Relaxed structures: amorphous Al81Y19 oxynitride with 21% N

A learned potential made each cell by melting and quenching, and DFT then relaxed it at 0 K.

A cell of the glass, with its volume free (Al34N12O45Y8), relaxed in r2SCAN+rVV10:
99
Lattice="10.5524 0 0 0 10.5524 0 0 0 10.5524" pbc="T T T"
Al 5.414 3.538 0.051
O 1.063 0.674 0.32
O 5.128 1.661 0.318
N 0.817 3.524 0.416
Y 9.193 4.269 0.514
O 7.346 2.98 0.713
Al 6.851 1.278 0.752
Al 2.518 4.135 0.928
N 10.029 6.525 0.9
O 7.129 6.614 0.851
O 1.692 8.403 1.102
O 4.897 7.505 1.429
O 9.652 9.728 1.415
O 2.845 2.361 1.455
Al 0.849 9.883 1.563
Al 1.122 1.999 1.731
N 5.217 3.647 2.001
Al 4.417 1.915 2.138
O 4.227 0.1 2.415
N 2.743 5.272 2.437
Al 6.566 7.264 2.406
Al 6.893 3.141 2.536
N 6.87 1.19 2.628
Y 3.139 7.715 2.631
Al 9.969 6.762 2.698
O 8.346 4.115 2.793
N 1.315 0.401 2.916
O 6.634 8.953 2.93
Al 4.505 4.959 3.005
O 8.315 7.097 3.238
Al 5.738 10.384 3.309
N 0.623 2.892 3.384
O 5.799 6.078 3.448
Y 8.79 9.428 3.403
Al 1.541 4.531 3.626
O 10.529 5.368 3.568
O 0.278 8.035 3.656
Al 9.676 3.798 3.846
Al 2.894 0.398 3.881
O 3.907 1.895 3.961
Al 0.43 1.258 4.291
O 3.338 9.319 4.332
Al 7.469 1.453 4.547
O 6.629 3.062 4.459
N 9.208 0.911 4.649
O 4.288 4.424 4.712
Y 7.42 5.632 4.842
O 3.301 6.833 4.89
Al 4.904 2.851 5.015
N 6.192 0.134 5.17
Al 0.179 7.961 5.423
O 1.713 0.859 5.509
O 9.255 4.055 5.543
O 1.673 4.695 5.457
Al 3.241 8.335 5.726
Al 3.285 5.34 5.775
O 7.08 7.576 5.779
O 9.441 9.066 5.798
Al 6.306 9.068 6.086
O 10.047 6.525 6.193
Al 0.115 4.891 6.292
Al 8.969 0.169 6.428
O 1.619 8.214 6.476
O 4.964 2.511 6.673
O 7.755 1.621 6.798
O 4.633 8.694 6.766
Al 6.031 1.186 6.861
O 6.97 5.222 6.943
Al 1.48 0.726 7.267
O 3.886 5.29 7.396
O 7.501 9.614 7.425
Y 8.523 7.457 7.549
O 10.299 0.426 7.558
Y 8.291 3.596 7.855
O 0.062 4.266 7.883
Al 5.616 5.015 8.019
O 5.398 0.324 8.241
O 1.739 2.141 8.314
Al 1.438 8.472 8.266
Al 4.204 9.553 8.276
N 2.48 10.043 8.331
O 6.249 3.72 9.016
Al 0.537 3.137 9.139
Al 3.429 5.702 9.117
N 10.369 8.374 9.138
Al 6.676 9.724 9.07
O 5.147 6.287 9.221
O 2.14 6.958 9.249
O 8.611 5.622 9.25
O 9.443 2.48 9.439
O 7.451 8.111 9.513
O 5.125 8.934 9.637
Y 9.743 0.081 9.747
Y 3.069 1.463 9.862
O 7.555 0.228 10.14
N 3.64 4.142 10.058
Al 8.566 6.992 10.406
Al 5.775 7.423 10.399
Al 0.743 7.411 10.474

A cell of the glass, with its volume free (Al34N12O45Y8), relaxed in r2SCAN+rVV10:
99
Lattice="10.551 0 0 0 10.551 0 0 0 10.551" pbc="T T T"
Al 3.754 6.811 0.057
Y 10.078 9.702 0.125
O 7.987 8.075 0.222
O 6.538 2.449 0.299
O 3.71 0.367 0.562
O 9.349 3.757 0.818
O 6.918 4.877 0.981
O 1.128 8.433 1.021
Al 2.659 4.306 1.226
Al 2.512 9.594 1.158
O 1.206 0.401 1.284
Al 7.762 3.277 1.543
O 4.894 6.961 1.475
Y 5.692 0.861 1.601
O 4.395 4.38 1.563
O 10.216 6.036 1.649
N 1.273 3.242 1.874
Al 7.706 8.452 2.019
Al 5.63 5.461 2.1
Al 1.01 7.092 2.076
O 7.797 1.64 2.246
O 9.05 9.589 2.153
O 2.315 5.835 2.258
Al 10.322 4.322 2.378
O 3.339 9.186 2.621
Al 1.084 1.621 2.695
O 7.572 6.887 2.7
Al 4.816 8.257 2.66
N 6.257 9.383 2.657
Al 8.81 0.502 3.101
O 8.579 4.152 3.068
O 5.08 2.063 3.298
Al 7.736 5.533 3.733
O 1.343 7.49 3.83
N 10.191 1.381 3.949
N 5.946 5.022 3.901
Al 1.947 5.795 3.948
O 2.27 1.048 4.005
O 0.397 4.923 4.069
O 4.579 7.571 4.262
Al 5.782 3.255 4.422
Al 6.333 9.815 4.443
Al 3.944 1.376 4.483
O 7.8 0.266 4.597
Y 2.797 8.95 4.758
O 4.71 10.389 4.924
Al 4.846 6.03 5.037
Al 8.647 1.712 5.346
N 3.082 5.388 5.268
O 8.463 6.097 5.276
Al 0.87 1.068 5.396
Al 10.116 5.362 5.525
N 7.131 2.795 5.645
N 4.31 2.763 5.67
O 6.768 8.705 5.833
O 1.499 2.645 6.165
Al 2.887 3.758 6.215
O 1.63 10.176 6.177
Al 8.095 7.583 6.272
O 9.535 8.523 6.381
O 9.641 4.021 6.498
O 0.552 6.423 6.532
O 5.653 6.166 6.631
N 9.827 1.184 6.733
Al 5.68 2.262 6.734
Al 2.308 6.303 6.712
Y 7.562 4.589 7.194
N 3.111 7.859 7.162
Al 0.089 2.79 7.275
Al 6.52 9.712 7.263
Al 9.66 9.983 7.426
O 5.854 0.716 7.46
O 2.517 4.82 7.69
Al 2.04 9.353 7.75
Al 4.747 7.158 7.822
O 8.372 6.754 7.876
Al 10.228 7.369 7.878
O 5.954 3.267 8.133
N 8.024 9.843 8.33
O 5.61 8.628 8.414
N 0.359 9.062 8.547
O 3.04 10.542 8.634
N 0.702 3.172 8.971
O 8.413 3.653 8.995
Y 7.38 1.484 9.073
Al 1.436 4.878 9.126
O 0.071 6.076 9.134
O 4.849 6.231 9.332
Al 7.059 8.925 9.553
Al 4.328 9.92 9.698
Al 9.754 2.908 9.91
Y 2.067 1.607 10.042
Y 5.204 4.053 10.025
O 9.424 1.195 10.077
O 6.062 10.242 10.224
O 3.268 3.214 10.257
O 2.445 5.612 10.404
O 3.481 8.528 10.422
Y 8.827 5.855 10.497

A cell of the glass, with its volume free (Al34N12O45Y8), relaxed in r2SCAN+rVV10:
99
Lattice="10.417 0 0 0 10.417 0 0 0 10.417" pbc="T T T"
O 1.459 2.12 0.198
Al 9.758 5.911 0.24
Al 8.605 8.622 0.213
O 10.145 7.655 0.309
O 0.818 4.99 0.358
Y 7.052 4.627 0.463
O 9.129 10.324 0.482
O 4.324 1.684 0.616
Al 2.272 5.951 0.639
Al 2.541 0.844 0.805
O 3.488 4.545 0.899
O 5.563 6.248 0.941
O 4.785 9.467 1.177
N 1.428 9.852 1.387
O 8.732 5.532 1.594
Al 5.725 7.947 1.635
N 7.578 8.176 1.694
Al 10.233 0.237 1.869
Y 1.295 3.441 2.001
O 6.802 3.207 2.136
O 9.967 2.008 2.152
Al 4.352 5.707 2.192
O 7.473 0.802 2.349
O 2.658 1.608 2.538
N 2.32 6.161 2.514
Y 5.345 1.135 2.633
Y 2.889 8.471 2.64
Al 8.311 2.294 2.726
Al 8.204 6.734 2.873
Al 7.632 9.562 3.048
N 4.757 7.329 3.141
O 9.453 9.85 3.294
O 4.776 4.49 3.41
O 5.9 9.691 3.537
Al 6.46 3.919 3.756
Al 0.973 6.115 3.784
O 0.617 4.305 3.938
O 7.397 5.437 3.881
N 9.68 6.598 4.026
Al 2.348 1.062 4.175
O 7.61 8.149 4.316
N 8.282 3.096 4.395
O 3.104 9.912 4.41
Al 9.114 4.776 4.522
Al 5.791 8.071 4.538
O 0.673 1.034 4.735
O 5.764 2.332 4.668
Y 3.701 5.606 4.971
Al 9.699 10.384 4.979
O 2.938 2.444 5.119
O 1.841 7.025 5.086
Al 8.954 7.649 5.345
O 8.136 0.528 5.57
O 5.455 6.55 5.587
Al 7.373 2.132 5.724
Y 0.845 2.877 5.872
O 5.439 9.067 5.981
Al 3.807 9.598 6.043
Al 4.523 2.206 6.074
O 9.819 4.669 6.174
N 10.066 8.992 6.168
Al 1.232 7.985 6.491
O 4.661 3.979 6.576
O 2.136 4.804 6.743
O 8.065 6.858 6.656
O 3.731 0.733 6.876
O 6.099 1.631 7.047
Y 6.335 5.573 7.207
N 2.731 8.712 7.241
O 7.562 3.552 7.253
Al 0.547 5.234 7.331
Y 6.743 9.838 7.533
O 1.325 1.487 7.655
O 0.318 6.896 7.691
Al 3.55 4.603 7.793
Al 2.316 0.021 8.031
Al 9.712 9.707 7.978
O 8.782 0.757 8.167
O 4.274 6.148 8.153
Al 8.937 7.04 8.169
O 0.21 3.76 8.321
Al 8.842 3.847 8.516
Al 6.603 2.474 8.572
Al 3.69 7.782 8.672
N 8.388 8.632 8.795
O 2.957 3.425 8.92
O 5.117 8.875 8.872
O 0.804 9.607 8.859
Al 1.378 2.619 8.979
N 8.611 5.567 9.193
O 5.516 3.705 9.316
O 6.425 0.715 9.506
O 3.136 0.15 9.601
Al 8.265 1.036 9.85
N 8.068 2.817 9.797
Al 4.867 10.264 9.997
N 2.612 7.489 10.177
Al 4.097 3.255 10.271
Al 1.214 8.683 10.335

A cell of the glass, with its volume free (Al34N12O45Y8), relaxed in r2SCAN+rVV10:
99
Lattice="10.576 0 0 0 10.576 0 0 0 10.576" pbc="T T T"
O 6.419 5.615 0.119
Al 6.549 7.338 0.135
Al 1.262 8.636 0.135
Al 8.759 9.207 0.106
Al 10.292 5.882 0.182
Al 2.334 5.494 0.281
Al 2.691 0.169 0.52
N 4.402 0.918 0.457
O 0.771 4.531 0.635
O 10.406 9.658 0.727
O 3.55 3.915 0.785
Al 5.788 10.189 0.785
O 8.146 7.706 0.87
N 6.709 2.651 1.056
Al 1.17 2.928 1.237
N 5.52 8.405 1.242
N 2.715 8.924 1.221
Al 6.659 4.432 1.348
Al 3.847 7.525 1.291
O 10.317 1.874 1.545
Al 5.322 1.781 1.905
O 10.26 6.652 1.878
O 8.217 4.828 2.031
O 1.9 0.459 2.14
O 2.625 6.24 2.085
Al 8.571 6.57 2.299
O 6.006 0.189 2.465
Al 0.15 0.353 2.541
O 5.382 4.949 2.482
Al 3.675 4.029 2.692
Y 8.504 2.424 2.783
O 1.922 3.334 2.839
Al 1.126 6.914 2.848
O 9.075 0.085 3.007
Al 2.604 9.595 2.979
Al 5.747 8.974 3.057
N 4.685 2.518 3.416
O 1.195 8.604 3.518
O 5.162 7.285 3.668
Al 6.208 5.877 3.754
N 7.835 6.724 3.918
N 4.138 9.604 4.016
O 9.916 3.522 4.113
O 0.648 1.036 4.17
Al 0.933 2.783 4.236
O 7.069 9.304 4.323
O 0.813 6.092 4.377
O 7.555 1.533 4.532
O 3.606 4.659 4.496
Al 8.384 10.537 4.641
Y 5.475 0.798 4.709
Al 5.037 3.623 4.874
O 6.457 4.659 5.01
Al 4.342 8.082 5
Al 2.354 5.658 5.16
Y 8.896 5.039 5.328
Al 7.529 7.861 5.36
O 2.9 7.292 5.462
O 9.937 9.985 5.622
Y 0.683 8.096 5.707
Al 0.773 0.753 5.957
O 1.419 2.497 5.953
O 5.139 2.459 6.187
O 5.811 7.896 6.156
N 8.96 7.259 6.42
O 1.884 10.063 6.479
O 7.68 10.331 6.582
O 1.653 5.223 6.69
O 9.469 4.012 7.195
Al 9.294 10.139 7.293
O 10.418 0.963 7.607
O 4.129 6.232 7.681
Al 5.07 7.652 7.736
Al 5.741 2.741 7.782
Y 0.922 3.495 7.798
O 1.665 7.795 7.81
Al 2.374 6.208 7.965
O 4.277 9.218 7.983
Al 2.499 9.358 7.955
O 6.73 4.143 8.231
Al 9.043 7.268 8.244
Y 6.601 9.936 8.365
O 6.519 1.469 8.622
Al 8.483 4.202 8.662
O 4.298 2.98 8.775
N 9.114 9.069 8.81
O 6.334 7.699 8.973
O 2.291 4.892 9.128
Y 4.859 5.019 9.332
N 9.175 5.801 9.337
O 1.847 9.913 9.539
O 8.862 2.64 9.601
Y 10.463 0.943 9.85
Al 7.374 1.777 10.158
Al 3.565 2.436 10.249
N 1.813 1.922 10.335
O 3.786 6.551 10.433
O 1.1 6.947 10.374
N 7.423 10.483 10.523

A cell of the glass, with its volume free (Al34N12O45Y8), relaxed in r2SCAN+rVV10:
99
Lattice="10.5824 0 0 0 10.5824 0 0 0 10.5824" pbc="T T T"
Al 5.465 4.184 0.062
N 10.32 6.454 0.108
Al 7.382 9.477 0.068
O 5.886 10.422 0.052
N 3.697 4.756 0.228
O 6.622 5.574 0.298
N 8.835 10.478 0.257
Al 8.526 5.682 0.438
O 3.146 10.227 0.404
Al 1.639 0.937 0.464
O 10.577 1.859 0.453
Al 10.579 3.603 0.526
Al 3.668 6.595 0.655
O 5.739 2.824 1.087
N 2.099 7.458 1.102
Y 7.716 1.854 1.339
O 2.676 2.123 1.295
O 8.913 4.032 1.255
O 6.665 8.286 1.364
Al 2.835 3.831 1.554
O 1.147 4.452 1.65
O 0.978 10.23 1.624
Al 0.757 6.278 1.735
Al 2.439 9.168 1.715
Y 4.671 0.986 1.912
Al 9.769 10.245 1.855
O 4.738 6.631 2.128
O 8.364 6.298 2.15
O 6.591 0.531 2.751
O 9.245 1.121 2.761
Al 7.785 7.806 2.818
Al 5.2 8.298 2.757
N 3.806 9.466 2.898
Al 8.282 4.737 2.966
N 9.17 8.961 3.013
O 3.638 4.226 3.051
Al 5.08 5.296 3.342
O 0.577 6.656 3.41
O 9.65 4.213 3.851
N 6.711 4.561 3.85
O 4.513 1.984 4.034
Y 10.527 2.235 4.008
N 6.454 8.134 4.06
Al 10.381 8.096 4.087
O 2.004 1.765 4.297
Al 3.159 3.093 4.361
Y 7.708 10.305 4.429
O 4.499 6.141 4.777
O 0.941 9.318 4.762
Y 3.051 10.365 4.838
O 9.398 7.208 5.283
O 9.647 0.723 5.442
Al 5.638 1.91 5.379
Y 0.085 5.386 5.389
O 7.362 1.7 5.492
O 2.437 4.264 5.489
Al 5.635 7.348 5.558
Al 6.833 4.55 5.72
Al 3.182 5.851 5.886
O 4.88 0.457 5.996
O 10.373 3.147 6.1
O 1.753 6.816 6.09
Al 0.214 10.21 6.13
O 5.342 3.504 6.183
O 6.788 6.206 6.391
Al 8.867 2.112 6.481
N 4.371 8.175 6.664
O 6.992 9.366 6.705
O 1.764 0.296 6.764
O 7.936 3.687 6.952
Al 5.272 9.7 7.053
O 10.162 8.984 7.167
Al 0.834 7.727 7.275
Y 8.287 7.7 7.267
O 4.017 5.666 7.47
O 10.297 6.37 7.647
Y 1.178 2.417 7.652
Al 4.614 4.029 7.693
O 9.692 1.4 7.948
Al 3.587 7.342 8.227
O 3.16 3.291 8.296
Al 2.361 10.226 8.328
O 4.172 10.256 8.435
N 1.918 8.485 8.579
Al 7.64 3.72 8.693
O 5.877 3.91 8.92
Al 10.29 5.428 9.093
O 2.206 6.184 9.14
O 1.55 0.856 9.29
O 8.546 5.112 9.272
N 0.678 3.919 9.401
Al 2.459 4.486 9.409
O 7.448 8.068 9.512
Al 9.436 1.199 9.673
O 8.093 2.393 9.734
N 4.534 7.685 9.943
Al 1.282 7.451 10.016
Al 4.482 9.591 10.023
Al 6.224 7.228 10.46

A cell of the glass, with its volume free (Al34N12O45Y8), relaxed in r2SCAN+rVV10:
99
Lattice="10.5883 0 0 0 10.5883 0 0 0 10.5883" pbc="T T T"
O 6.609 0.954 0.016
N 4.792 3.136 0.098
O 10.474 4.4 0.081
O 0.935 9.784 0.136
Al 2.577 0.11 0.192
Al 2.952 3.286 0.183
Al 6.624 7.185 0.361
O 7.943 3.858 0.633
O 2.481 4.979 0.583
Al 7.158 9.859 0.592
O 2.249 1.761 0.909
O 8.909 9.955 0.942
O 0.261 7.328 1.136
Al 3.864 5.913 1.303
O 3.526 9.918 1.325
O 7.568 6.358 1.722
N 6.311 8.665 1.789
Al 5.146 3.258 1.94
Y 0.438 5.284 1.978
Al 7.855 4.691 2.174
O 3.662 7.369 2.328
Al 4.567 8.951 2.261
Y 10.465 9.103 2.395
Al 1.778 1.68 2.627
O 0.316 0.71 2.705
O 5.269 1.672 2.781
O 1.527 3.404 2.825
N 4.217 4.715 2.758
O 6.582 3.792 2.915
Al 7.268 7.617 2.977
O 9.27 4.706 3.225
O 1.681 5.808 3.645
O 8.718 8.424 3.58
Al 2.685 4.362 3.735
Al 2.631 7.25 3.78
O 1.513 8.568 3.826
N 8.375 2.015 3.873
Al 6.645 2.233 3.851
O 4.538 9.579 3.938
Al 9.875 1.146 4.058
Al 4.475 0.773 4.154
N 2.691 1.284 4.174
Al 5.059 5.642 4.213
N 6.576 6.695 4.39
Al 9.18 3.52 4.537
O 0.071 2.555 5.025
N 3.774 6.739 5.14
O 9.989 10.294 5.075
Al 8.761 8.984 5.229
N 5.668 1.684 5.363
Al 1.839 2.428 5.381
Y 2.19 9.925 5.354
N 2.971 3.879 5.575
O 5.611 4.55 5.607
Al 7.078 5.597 5.798
O 8.316 4.286 5.939
Y 5.347 8.223 5.914
O 7.291 9.639 6.029
Al 4.705 3.113 6.159
Al 2.962 5.646 6.376
O 9.394 7.835 6.39
O 4.059 10.045 6.365
Al 6.782 0.731 6.57
O 1.742 1.368 6.776
O 8.327 1.569 6.939
O 1.348 6.2 6.87
O 1.112 9.199 7.1
O 6.689 6.526 7.223
Al 0.384 7.632 7.154
Y 10.217 0.34 7.251
Al 8.498 3.243 7.438
O 4.702 2.92 7.926
O 5.895 0.508 8.097
O 3.657 5.687 8.075
Al 4.416 10.095 8.066
O 4.66 8.378 8.195
Al 2.235 1.618 8.419
N 9.872 3.922 8.374
Y 8.189 7.835 8.367
O 9.309 9.833 8.807
O 7.337 3.245 8.867
O 10.449 7.264 8.881
Y 5.641 4.783 8.963
Y 1.329 5.379 8.973
O 0.629 1.154 9.103
N 3.501 0.601 9.242
O 1.972 3.202 9.249
Al 3.941 7.152 9.173
Al 5.146 1.698 9.351
Al 0.058 2.815 9.65
O 7.751 6.055 9.69
O 2.314 7.4 9.708
Al 8.839 4.684 9.813
O 6.991 8.617 9.925
Al 9.934 0.079 10.235
Al 0.804 8.051 10.222
O 9.373 1.785 10.446
Al 7.71 2.299 10.42
N 4.996 6.387 10.506
